Relaxed structures from a DFT study of the aqueous cleavage of the Si-N bond of SiH2(NH2)-NHSiH3 (a cluster model of hydrogen-rich nitride or polysilazane) by water; 3 further explicit waters

They can include metastable forms and fragments. Learned potentials proposed many of the starting structures.

The reactants' complex (16 H, 2 N, 4 O and 2 Si atoms, singlet), relaxed in B3LYP-D4 in a continuum of water:
24
pbc="F F F"
N -0.017 2.63 -0.166
Si -0.692 1.812 1.214
N -0.943 0.148 0.86
Si -2.396 -0.778 0.742
O 1.897 0.848 -1.311
O 2.543 -0.918 0.765
O 0.636 -2.661 -0.192
O 0.262 -1.063 -2.388
H -0.633 2.765 -0.97
H 0.47 3.509 0.022
H 0.311 2.018 2.288
H -2.01 2.337 1.651
H -0.093 -0.369 0.622
H -2.605 -1.313 -0.63
H -3.53 0.111 1.089
H -2.391 -1.94 1.669
H 2.191 0.297 -0.549
H 1.265 1.502 -0.913
H 2.244 -0.595 1.628
H 1.884 -1.608 0.506
H 0.457 -2.172 -1.034
H 0.964 -3.531 -0.464
H -0.642 -0.713 -2.382
H 0.828 -0.316 -2.056

The products' complex (16 H, 2 N, 4 O and 2 Si atoms, singlet), relaxed in B3LYP-D4 in a continuum of water:
24
pbc="F F F"
N 1.984 -1.176 -0.739
Si 1.671 0.074 0.996
N -1.307 -1.856 -0.957
Si -1.814 -0.885 -2.316
O 0.097 3.455 1.861
O -1.942 1.689 0.986
O 1.567 1.163 2.346
O 0.028 -0.201 0.849
H 1.638 -2.134 -0.636
H 1.578 -0.8 -1.602
H 2.318 1.091 0.136
H 2.469 -0.987 1.662
H -0.732 -2.67 -1.188
H -2.541 0.29 -1.779
H -0.588 -0.449 -3.027
H -2.698 -1.589 -3.283
H 0.684 2.688 2.063
H -0.708 3.014 1.516
H -1.235 0.997 0.937
H -0.343 -0.837 0.178
H 1.213 0.78 3.163
H -2.272 1.765 0.078
H 2.993 -1.246 -0.901
H -2.059 -2.174 -0.341

An intermediate (16 H, 2 N, 4 O and 2 Si atoms, singlet), relaxed in B3LYP-D4 in a continuum of water:
24
pbc="F F F"
N 1.542 -0.565 -2.439
Si 1.096 0.619 -0.751
N -0.596 0.474 -1.19
Si -1.9 1.351 -0.451
O 0.024 0.484 3.028
O -1.12 -2.295 -0.14
O 0.803 1.559 0.706
O -0.041 -2.188 2.43
H 1.26 -0.14 -3.329
H 2.555 -0.71 -2.495
H 1.732 -0.49 0
H 1.953 1.631 -1.424
H -0.954 -1.397 -0.494
H -1.686 2.822 -0.405
H -2.181 0.891 0.93
H -3.107 1.093 -1.28
H 0.288 0.926 2.176
H -0.89 0.767 3.182
H -0.73 -2.272 0.764
H 0.882 -2.486 2.437
H 0.771 2.521 0.607
H 0.002 -1.225 2.663
H 1.114 -1.495 -2.402
H -0.817 0.124 -2.123

An intermediate (16 H, 2 N, 4 O and 2 Si atoms, singlet), relaxed in B3LYP-D4 in a continuum of water:
24
pbc="F F F"
N -1.374 -2.158 -2.149
Si -0.874 -0.813 -0.757
N -0.496 0.555 0.679
Si -1.921 1.196 1.544
O 1.342 2.575 -0.519
O 2.591 0.333 -0.144
O 1.831 -0.509 2.192
O 0.673 -0.872 -1.289
H -0.861 -3.04 -2.04
H -1.18 -1.823 -3.099
H -1.36 -1.746 0.287
H -1.865 0.118 -1.351
H 0.028 1.343 0.248
H -2.816 0.06 1.851
H -2.585 2.162 0.644
H -1.481 1.86 2.791
H 1.943 1.766 -0.39
H -2.373 -2.389 -2.115
H 3.451 0.133 -0.539
H 1.462 -0.378 -0.826
H 1.618 3.21 0.156
H 1.83 -1.477 2.183
H 0.183 0.13 1.341
H 2.239 -0.235 1.303

An intermediate (16 H, 2 N, 4 O and 2 Si atoms, singlet), relaxed in B3LYP-D4 in a continuum of water:
24
pbc="F F F"
N -0.424 -0.33 -2.641
Si -0.586 0.631 -0.886
N -0.935 1.785 0.841
Si -1.402 0.821 2.273
O 2.368 -1.625 -1.416
O -0.342 -2.728 0.736
O 0.439 -0.331 -0.107
O 2.363 0.729 1.381
H 0.532 -0.304 -3.012
H -1.034 0.069 -3.363
H -0.14 1.885 -1.544
H -2.047 0.369 -0.901
H -1.646 2.486 0.601
H -0.171 0.337 2.923
H -2.175 1.673 3.208
H -2.246 -0.298 1.806
H 3.032 -1.838 -0.745
H 3.093 0.876 0.763
H -0.076 -1.811 0.433
H 1.632 0.333 0.82
H 1.648 -1.139 -0.918
H -1.129 -2.588 1.281
H -0.675 -1.321 -2.555
H -0.076 2.318 1.023

A reactant or product on its own (5 H, 1 N, 1 O and 1 Si atoms, singlet), relaxed in B3LYP-D4 in a continuum of water:
8
pbc="F F F"
N 1.11 0.581 0.515
Si -0.109 -0.462 -0.056
O -1.405 0.394 -0.664
H 1.719 1.079 -0.133
H 0.986 1.112 1.376
H 0.465 -1.299 -1.137
H -0.586 -1.299 1.071
H -2.178 -0.105 -0.973
